Relaxed structures: Fm-3m Au(100) on Pnnm In4Se3(010)

6 cells of Au(100) on 1 of In4Se3(010), with [001] along [001]; the film is strained by +0.3% and −0.6% in the plane and +0.3% along its normal. The learned potential PET-MAD placed the film on the substrate, for up to three pairs of terminations. DFT then relaxed up to 6 Å on each side of the interface, with the rest of the substrate held and the rest of the film rigid, and the same atoms of each slab alone.

The interface (36 Au, 24 In and 18 Se atoms), relaxed in r2SCAN+rVV10:
78
Lattice="4.0851 0 0 0 12.3722 0 0 0 51.2" pbc="T T F"
Se 4.082 8.149 6.87
In 4.083 11.017 7.237
In 2.038 7.889 8.499
Se 2.042 10.443 9.543
In 2.05 6.507 10.911
Se 2.051 1.744 11.396
In 4.084 10.434 11.372
Se 0.005 7.881 12.159
In 2.04 4.151 12.445
In 0.011 0.523 12.693
Se 0 4.319 14.198
In 2.043 7.49 14.555
Se 2.043 10.444 14.563
In 0 1.779 15.161
In 0 10.593 16.234
Se 2.043 1.928 16.832
In 2.043 4.882 16.84
Se 0 8.053 17.196
In 0 12.056 18.588
In 2.043 8.176 18.953
Se 0 4.465 19.226
Se 2.043 10.651 19.89
In 0 1.99 20.164
In 2.043 5.87 20.529
Se 2.043 1.867 21.921
Se 0 8.114 22.285
In 0 11.068 22.277
In 2.043 4.407 22.883
In 2.043 7.965 23.956
In 0 1.304 24.562
Se 0 4.258 24.554
Se 2.043 10.506 24.918
In 2.038 6.741 26.455
In 0 10.328 26.65
Se 2.042 1.813 26.903
Se 4.08 7.975 27.773
In 2.042 4.321 27.869
In 4.085 0.377 28.067
Se 4.083 4.356 29.715
In 0 1.781 30.438
In 2.066 5.43 31.977
Se 2.041 1.466 32.099
Au 2.065 3.27 33.94
Au 0.021 5.342 33.949
Au 2.064 7.395 33.95
Au 0.021 9.266 34.061
Au 2.064 11.157 34.129
Au 0.02 0.732 34.156
Au 0.021 3.058 35.968
Au 2.065 1.049 36.104
Au 2.064 5.092 36.06
Au 0.021 7.155 36.115
Au 2.063 9.186 36.181
Au 0.02 11.252 36.212
Au 0.021 1.015 38.142
Au 2.063 3.058 38.13
Au 0.021 5.068 38.149
Au 2.063 7.103 38.15
Au 0.021 9.196 38.195
Au 2.063 11.299 38.189
Au 2.063 0.965 40.217
Au 0.02 3.027 40.217
Au 2.063 5.089 40.217
Au 0.02 7.151 40.217
Au 2.063 9.213 40.217
Au 0.02 11.275 40.217
Au 0.013 0.956 42.292
Au 2.056 3.018 42.292
Au 0.013 5.08 42.292
Au 2.056 7.142 42.292
Au 0.013 9.204 42.292
Au 2.056 11.266 42.292
Au 2.057 0.956 44.336
Au 0.014 3.018 44.336
Au 2.057 5.08 44.336
Au 0.014 7.142 44.336
Au 2.057 9.204 44.336
Au 0.014 11.266 44.336

The slab of Pnnm In4Se3(010) alone (24 In and 18 Se atoms), relaxed in r2SCAN+rVV10:
42
Lattice="4.0851 0 0 0 12.3722 0 0 0 38.4" pbc="T T F"
Se 4.082 8.149 6.512
In 4.083 11.017 6.879
In 2.038 7.889 8.141
Se 2.042 10.443 9.185
In 2.05 6.507 10.553
Se 2.051 1.744 11.037
In 4.084 10.434 11.014
Se 0.005 7.881 11.8
In 2.04 4.151 12.086
In 0.011 0.523 12.334
Se 0 4.319 13.84
In 2.043 7.49 14.197
Se 2.043 10.444 14.205
In 0 1.779 14.803
In 0 10.593 15.876
Se 2.043 1.928 16.473
In 2.043 4.882 16.481
Se 0 8.053 16.838
In 0 12.056 18.229
In 2.043 8.176 18.595
Se 0 4.465 18.868
Se 2.043 10.651 19.532
In 0 1.99 19.805
In 2.043 5.87 20.171
Se 2.043 1.867 21.562
Se 0 8.114 21.927
In 0 11.068 21.919
In 2.043 4.407 22.525
In 2.043 7.965 23.598
In 0 1.304 24.203
Se 0 4.258 24.196
Se 2.043 10.506 24.56
In 2.041 6.735 26.083
In 0 10.343 26.307
Se 2.042 1.729 26.614
In 2.038 4.271 27.408
Se 4.084 7.958 27.39
In 0 0.335 27.841
Se 4.081 4.285 29.242
In 4.082 1.712 30.247
In 2.036 4.793 31.52
Se 2.039 1.94 31.876

The strained slab of Fm-3m Au(100) alone (36 Au atoms), relaxed in r2SCAN+rVV10:
36
Lattice="4.0851 0 0 0 12.3722 0 0 0 24" pbc="T T F"
Au 0.022 0.988 6.904
Au 2.065 3.05 6.904
Au 0.022 5.112 6.904
Au 2.065 7.174 6.904
Au 0.022 9.236 6.904
Au 2.065 11.298 6.904
Au 2.065 0.988 8.936
Au 0.022 3.05 8.936
Au 2.065 5.112 8.936
Au 0.022 7.175 8.936
Au 2.065 9.236 8.936
Au 0.022 11.298 8.936
Au 0.022 0.989 10.973
Au 2.065 3.051 10.973
Au 0.022 5.113 10.973
Au 2.065 7.175 10.973
Au 0.022 9.237 10.973
Au 2.065 11.299 10.973
Au 2.066 0.989 13.033
Au 0.023 3.051 13.033
Au 2.066 5.113 13.033
Au 0.023 7.175 13.033
Au 2.066 9.237 13.033
Au 0.023 11.299 13.033
Au 0.017 0.979 15.107
Au 2.059 3.041 15.107
Au 0.017 5.103 15.107
Au 2.059 7.165 15.107
Au 0.017 9.227 15.107
Au 2.059 11.289 15.107
Au 2.06 0.98 17.152
Au 0.017 3.042 17.152
Au 2.06 5.104 17.152
Au 0.017 7.166 17.152
Au 2.06 9.228 17.152
Au 0.017 11.29 17.152
